Relaxed structures from a DFT study of interstitial H at the coincidence interface of Al3Sc(111) with two sheets of graphene

They can include metastable forms and reference structures, such as a clean host or a free molecule. Learned potentials proposed many of the starting structures, and made any amorphous part.

A slab (Al54C64HSc18), relaxed in r2SCAN+rVV10 with the first 44 atoms held:
137
Lattice="8.6554 4.9972 0 -8.6554 4.9972 0 0 0 32.02" pbc="T T F"
C -2.894 2.493 9.842
C 4.319 4.992 9.841
C 5.761 4.992 9.842
C 3.598 6.241 9.842
C 6.482 6.241 9.841
C 4.319 7.49 9.841
C -0.731 1.244 9.855
C 2.155 1.244 9.86
C -0.009 2.493 9.859
C 1.433 2.492 9.864
C 4.319 2.493 9.859
C -5.058 3.741 9.855
C -2.172 3.741 9.856
C -0.73 3.742 9.86
C 2.155 3.742 9.866
C 3.598 3.743 9.855
C 6.482 3.743 9.856
C -7.221 4.992 9.864
C -4.337 4.991 9.866
C -2.893 4.991 9.867
C -0.01 4.992 9.865
C 1.433 4.992 9.867
C 8.646 4.992 9.866
C -5.058 6.242 9.864
C -2.172 6.242 9.865
C -0.73 6.241 9.863
C 2.155 6.242 9.856
C -2.894 7.49 9.86
C -0.008 7.489 9.865
C 1.434 7.49 9.86
C -0.73 8.739 9.867
C 2.155 8.739 9.859
Al -2.2 2.061 13.476
Al 0.738 2.064 13.467
Al -6.503 4.604 13.467
Al -0.728 4.604 13.467
Al 5.04 4.607 13.476
Al -5.081 7.057 13.467
Al -2.149 7.057 13.467
Al 0.686 7.061 13.467
Al 3.625 7.058 13.476
Sc -3.615 4.575 13.609
Sc 2.155 4.575 13.609
Sc 7.925 4.575 13.609
H -2.094 1.273 4.981
C -2.094 1.274 6.1
C -1.352 2.559 6.418
C 7.303 4.985 6.418
C 5.077 6.271 6.416
C 0.794 1.274 6.452
C -4.267 2.515 6.462
C 0.068 2.535 6.463
C 2.953 2.527 6.481
C -6.422 3.772 6.5
C -3.538 3.775 6.452
C -2.082 3.776 6.463
C 0.793 3.779 6.504
C 2.234 3.773 6.501
C 5.117 3.77 6.452
C -8.588 5.01 6.463
C -5.703 5.018 6.48
C -4.254 5.016 6.472
C -1.368 5.027 6.504
C 0.072 5.025 6.509
C 2.948 5.023 6.503
C 4.388 5.029 6.462
C -6.429 6.271 6.472
C -3.532 6.271 6.481
C -2.094 6.271 6.501
C 0.791 6.271 6.511
C 2.23 6.271 6.508
C -4.254 7.526 6.472
C -1.368 7.515 6.504
C 0.072 7.517 6.509
C 2.948 7.519 6.502
C -2.082 8.766 6.463
C 0.793 8.763 6.503
Al 0.732 0.431 15.909
Al -3.618 2.888 15.911
Al 2.152 2.887 15.91
Al -5.082 5.427 15.909
Al -2.153 5.428 15.909
Al 0.689 5.427 15.909
Al 3.616 5.428 15.91
Al 6.46 5.426 15.91
Al -0.733 7.884 15.91
Sc -0.732 2.916 15.972
Sc 5.037 2.915 15.972
Sc 2.152 7.913 15.972
Al -0.735 1.254 18.307
Sc 2.151 1.254 18.301
Al -5.062 3.753 18.309
Al -2.18 3.754 18.308
Al 0.708 3.753 18.309
Al 3.59 3.754 18.308
Al 6.478 3.753 18.309
Al -3.62 6.251 18.307
Sc -0.735 6.251 18.301
Al 2.15 6.251 18.307
Sc 5.036 6.251 18.302
Al 0.705 8.751 18.307
Al -2.179 2.09 20.669
Al 0.709 2.09 20.67
Al 3.591 2.09 20.669
Al -6.507 4.589 20.67
Sc -3.622 4.59 20.677
Al -0.737 4.589 20.67
Sc 2.148 4.59 20.677
Al 5.034 4.589 20.67
Sc 7.918 4.59 20.677
Al -2.177 7.087 20.67
Al 0.706 7.088 20.669
Al 3.594 7.087 20.67
Sc -0.738 2.928 23.008
Sc 5.032 2.927 23.008
Sc 2.147 7.925 23.008
Al 0.681 0.415 23.068
Al -3.624 2.957 23.067
Al 2.147 2.957 23.067
Al -5.045 5.413 23.068
Al -2.204 5.412 23.068
Al 0.726 5.413 23.068
Al 3.566 5.412 23.068
Al 6.496 5.413 23.068
Al -0.738 7.954 23.067
Sc 2.144 1.268 25.352
Sc -0.741 6.266 25.352
Sc 5.029 6.266 25.352
Al -0.741 1.243 25.52
Al -5.045 3.779 25.52
Al -2.206 3.779 25.52
Al 0.725 3.779 25.52
Al 3.564 3.779 25.52
Al 6.495 3.779 25.52
Al -3.626 6.24 25.52
Al 2.145 6.24 25.52
Al 0.679 8.776 25.52
